Relaxed structures: P42/mnm MgF2(100) on C2/m Al2O3(100)

5 cells of MgF2(100) on 4 of Al2O3(100), with [001] along [010]; the film is strained by −2.1% and −4.1% in the plane and +3.4% along its normal. The learned potential PET-MAD placed the film on the substrate, for up to three pairs of terminations. DFT then relaxed up to 6 Å on each side of the interface, with the rest of the substrate held and the rest of the film rigid, and the same atoms of each slab alone.

The strained slab of P42/mnm MgF2(100) alone (80 F and 40 Mg atoms), relaxed in r2SCAN+rVV10:
120
Lattice="2.9028 0 0 0 22.4388 0 0 0 32" pbc="T T F"
F 1.454 3.325 6.701
F 1.454 7.813 6.701
F 1.454 12.301 6.701
F 1.454 16.789 6.701
F 1.454 21.276 6.701
Mg 0.003 2.646 7.669
Mg 0.003 7.133 7.669
Mg 0.003 11.621 7.669
Mg 0.003 16.109 7.669
Mg 0.003 20.597 7.669
F 1.454 1.541 8.481
F 1.454 6.029 8.481
F 1.454 10.516 8.481
F 1.454 15.004 8.481
F 1.454 19.492 8.481
F 0.003 3.835 9.214
F 0.003 8.322 9.214
F 0.003 12.81 9.214
F 0.003 17.298 9.214
F 0.003 21.786 9.214
Mg 1.454 0.353 10.053
Mg 1.454 4.841 10.053
Mg 1.454 9.329 10.053
Mg 1.454 13.816 10.053
Mg 1.454 18.304 10.053
F 0.003 1.334 10.926
F 0.003 5.822 10.926
F 0.003 10.309 10.926
F 0.003 14.797 10.926
F 0.003 19.285 10.926
F 1.455 3.577 11.569
F 1.455 8.064 11.569
F 1.455 12.552 11.569
F 1.455 17.04 11.569
F 1.455 21.527 11.569
Mg 0.003 2.604 12.444
Mg 0.003 7.092 12.444
Mg 0.003 11.58 12.444
Mg 0.003 16.067 12.444
Mg 0.003 20.555 12.444
F 1.454 1.654 13.337
F 1.454 6.142 13.337
F 1.454 10.63 13.337
F 1.454 15.117 13.337
F 1.454 19.605 13.337
F 0.003 3.896 13.925
F 0.003 8.384 13.925
F 0.003 12.871 13.925
F 0.003 17.359 13.925
F 0.003 21.847 13.925
Mg 1.454 0.36 14.814
Mg 1.454 4.848 14.814
Mg 1.454 9.336 14.814
Mg 1.454 13.823 14.814
Mg 1.454 18.311 14.814
F 0.003 1.311 15.707
F 0.003 5.799 15.707
F 0.003 10.287 15.707
F 0.003 14.774 15.707
F 0.003 19.262 15.707
F 1.454 3.552 16.291
F 1.454 8.04 16.291
F 1.454 12.528 16.291
F 1.454 17.016 16.291
F 1.454 21.503 16.291
Mg 0.003 2.604 17.186
Mg 0.003 7.092 17.186
Mg 0.003 11.58 17.186
Mg 0.003 16.067 17.186
Mg 0.003 20.555 17.186
F 1.454 1.654 18.078
F 1.454 6.142 18.078
F 1.454 10.63 18.078
F 1.454 15.117 18.078
F 1.454 19.605 18.078
F 0.003 3.896 18.666
F 0.003 8.384 18.666
F 0.003 12.871 18.666
F 0.003 17.359 18.666
F 0.003 21.847 18.666
Mg 1.454 0.36 19.556
Mg 1.454 4.848 19.556
Mg 1.454 9.336 19.556
Mg 1.454 13.823 19.556
Mg 1.454 18.311 19.556
F 0.003 1.331 20.433
F 0.003 5.818 20.433
F 0.003 10.306 20.433
F 0.003 14.794 20.433
F 0.003 19.282 20.433
F 1.454 3.579 21.073
F 1.454 8.067 21.073
F 1.454 12.555 21.073
F 1.454 17.043 21.073
F 1.454 21.531 21.073
Mg 0.003 2.598 21.939
Mg 0.003 7.086 21.939
Mg 0.003 11.574 21.939
Mg 0.003 16.061 21.939
Mg 0.003 20.549 21.939
F 1.454 1.597 22.793
F 1.454 6.085 22.793
F 1.454 10.573 22.793
F 1.454 15.061 22.793
F 1.454 19.549 22.793
F 0.003 3.781 23.52
F 0.003 8.269 23.52
F 0.003 12.757 23.52
F 0.003 17.245 23.52
F 0.003 21.733 23.52
Mg 1.454 0.401 24.331
Mg 1.454 4.889 24.331
Mg 1.454 9.376 24.331
Mg 1.454 13.864 24.331
Mg 1.454 18.352 24.331
F 0.003 1.067 25.318
F 0.003 5.554 25.318
F 0.003 10.042 25.318
F 0.003 14.53 25.318
F 0.003 19.018 25.318
